Relaxed structures: Fm-3m Rb2PtCl6(110) on Pa-3 MgTe2(110)

1 cell of Rb2PtCl6(110) on 1 of MgTe2(110), with [1-10] along [001]; the film is strained by +1.3% and +1.3% in the plane and −0.6% along its normal. The learned potential PET-MAD placed the film on the substrate, for up to three pairs of terminations. DFT then relaxed up to 6 Å on each side of the interface, with the rest of the substrate held and the rest of the film rigid, and the same atoms of each slab alone.

The interface (36 Cl, 18 Mg, 6 Pt, 12 Rb and 36 Te atoms), relaxed in r2SCAN+rVV10:
108
Lattice="7.0431 0 0 0 9.9604 0 0 0 57.6" pbc="T T F"
Te 4.68 4.923 6.926
Te 4.367 8.888 8
Te 2.595 1.087 8.081
Mg 7.023 5.008 8.473
Mg 6.939 0.112 8.559
Te 2.855 5.048 9.029
Te 6.169 2.602 9.562
Mg 3.574 7.519 10.5
Mg 3.378 2.477 10.551
Te 0.875 8.564 10.681
Te 6.234 6.386 10.76
Te 0.774 2.488 11.813
Te 4.297 0.016 11.958
Mg 0 0 13.108
Te 4.319 3.852 13.108
Mg 0 4.98 13.108
Te 2.724 6.108 13.108
Te 2.724 0 14.236
Te 6.246 7.47 14.47
Te 6.246 1.362 15.598
Mg 3.522 2.49 15.598
Te 0.797 3.618 15.598
Mg 3.522 7.47 15.598
Te 0.797 7.47 16.726
Te 4.319 4.98 16.96
Mg 0 0 18.088
Te 2.724 1.128 18.088
Mg 0 4.98 18.088
Te 4.319 8.832 18.088
Te 2.724 4.98 19.216
Te 6.246 2.49 19.45
Mg 3.522 2.49 20.578
Te 6.246 6.342 20.578
Mg 3.522 7.47 20.578
Te 0.797 8.598 20.578
Te 0.797 2.49 21.706
Te 4.319 0 21.94
Mg 0 0 23.068
Te 4.319 3.852 23.068
Mg 0 4.98 23.068
Te 2.724 6.108 23.068
Te 2.751 9.938 24.219
Te 6.296 7.493 24.383
Te 6.207 1.39 25.464
Mg 3.471 2.472 25.589
Te 0.768 3.636 25.574
Mg 3.663 7.448 25.593
Te 0.843 7.207 26.72
Te 4.344 4.914 27.012
Mg 0.131 9.854 27.627
Te 2.785 0.902 28.014
Te 4.573 8.781 28.099
Mg 6.983 4.684 28.184
Te 2.532 5.503 28.977
Cl 0.109 2.368 29.155
Cl 4.313 2.688 30.411
Cl 6.503 5.108 30.789
Pt 6.414 2.774 31.377
Rb 3.071 0.054 31.693
Cl 6.408 0.461 31.761
Rb 3.484 5.3 32.248
Cl 1.482 2.847 32.449
Cl 5.478 3.131 33.499
Cl 1.588 7.777 33.591
Cl 4.962 7.845 33.604
Cl 3.251 0.288 35.116
Rb 6.788 0.485 35.206
Pt 3.265 7.902 35.241
Rb 6.83 5.515 35.386
Cl 3.282 5.556 35.405
Cl 1.6 7.981 36.886
Cl 4.915 7.979 36.886
Cl 1.394 2.999 37.055
Cl 5.121 3.001 37.055
Rb 3.259 0.515 38.701
Cl 6.778 0.662 38.698
Pt 6.779 3 38.699
Cl 6.781 5.338 38.701
Rb 3.256 5.484 38.698
Cl 1.394 2.999 40.343
Cl 5.122 3.001 40.344
Cl 1.6 7.981 40.512
Cl 4.915 7.979 40.512
Cl 3.26 0.358 42.158
Rb 6.778 0.504 42.155
Rb 6.781 5.496 42.158
Cl 3.256 5.642 42.156
Pt 3.257 7.98 42.156
Cl 1.6 7.981 43.801
Cl 4.915 7.979 43.801
Cl 1.394 2.999 43.97
Cl 5.121 3.001 43.969
Rb 3.262 0.508 45.598
Cl 6.779 0.668 45.597
Pt 6.78 3.002 45.62
Cl 6.779 5.337 45.602
Rb 3.255 5.491 45.595
Cl 1.375 2.998 47.293
Cl 5.139 2.997 47.291
Cl 1.613 7.982 47.365
Cl 4.904 7.98 47.369
Rb 6.776 0.324 48.939
Rb 6.785 5.676 48.943
Cl 3.257 0.36 49.047
Cl 3.257 5.643 49.039
Pt 3.258 7.982 49.042
Cl 1.582 7.976 50.658
Cl 4.929 7.978 50.663

The strained slab of Fm-3m Rb2PtCl6(110) alone (36 Cl, 6 Pt and 12 Rb atoms), relaxed in r2SCAN+rVV10:
54
Lattice="7.0431 0 0 0 9.9604 0 0 0 33.6" pbc="T T F"
Cl 1.413 2.986 6.581
Cl 5.126 2.986 6.582
Cl 6.793 0.651 8.217
Pt 6.792 2.987 8.2
Cl 6.792 5.323 8.215
Rb 3.272 0.698 8.277
Rb 3.27 5.276 8.276
Cl 1.4 2.987 9.87
Cl 5.143 2.987 9.871
Cl 1.627 7.968 9.952
Cl 4.914 7.967 9.952
Cl 3.272 0.339 11.627
Rb 6.792 0.492 11.623
Rb 6.793 5.481 11.622
Cl 3.27 5.634 11.627
Pt 3.271 7.966 11.612
Cl 1.613 7.968 13.259
Cl 4.929 7.966 13.259
Cl 1.407 2.986 13.428
Cl 5.135 2.988 13.428
Rb 3.273 0.502 15.074
Cl 6.791 0.649 15.071
Pt 6.792 2.987 15.072
Cl 6.794 5.325 15.073
Rb 3.269 5.471 15.07
Cl 1.407 2.986 16.716
Cl 5.135 2.987 16.717
Cl 1.613 7.968 16.885
Cl 4.929 7.966 16.885
Cl 3.273 0.344 18.531
Rb 6.791 0.49 18.528
Rb 6.794 5.482 18.531
Cl 3.269 5.629 18.528
Pt 3.271 7.967 18.529
Cl 1.613 7.968 20.174
Cl 4.929 7.966 20.174
Cl 1.407 2.986 20.343
Cl 5.135 2.988 20.342
Rb 3.275 0.495 21.971
Cl 6.792 0.654 21.97
Pt 6.793 2.988 21.993
Cl 6.793 5.324 21.974
Rb 3.268 5.478 21.968
Cl 1.388 2.985 23.666
Cl 5.152 2.984 23.663
Cl 1.626 7.968 23.738
Cl 4.918 7.967 23.742
Rb 6.789 0.311 25.312
Rb 6.798 5.663 25.316
Cl 3.27 0.347 25.42
Cl 3.271 5.63 25.412
Pt 3.271 7.969 25.415
Cl 1.595 7.963 27.031
Cl 4.942 7.965 27.036
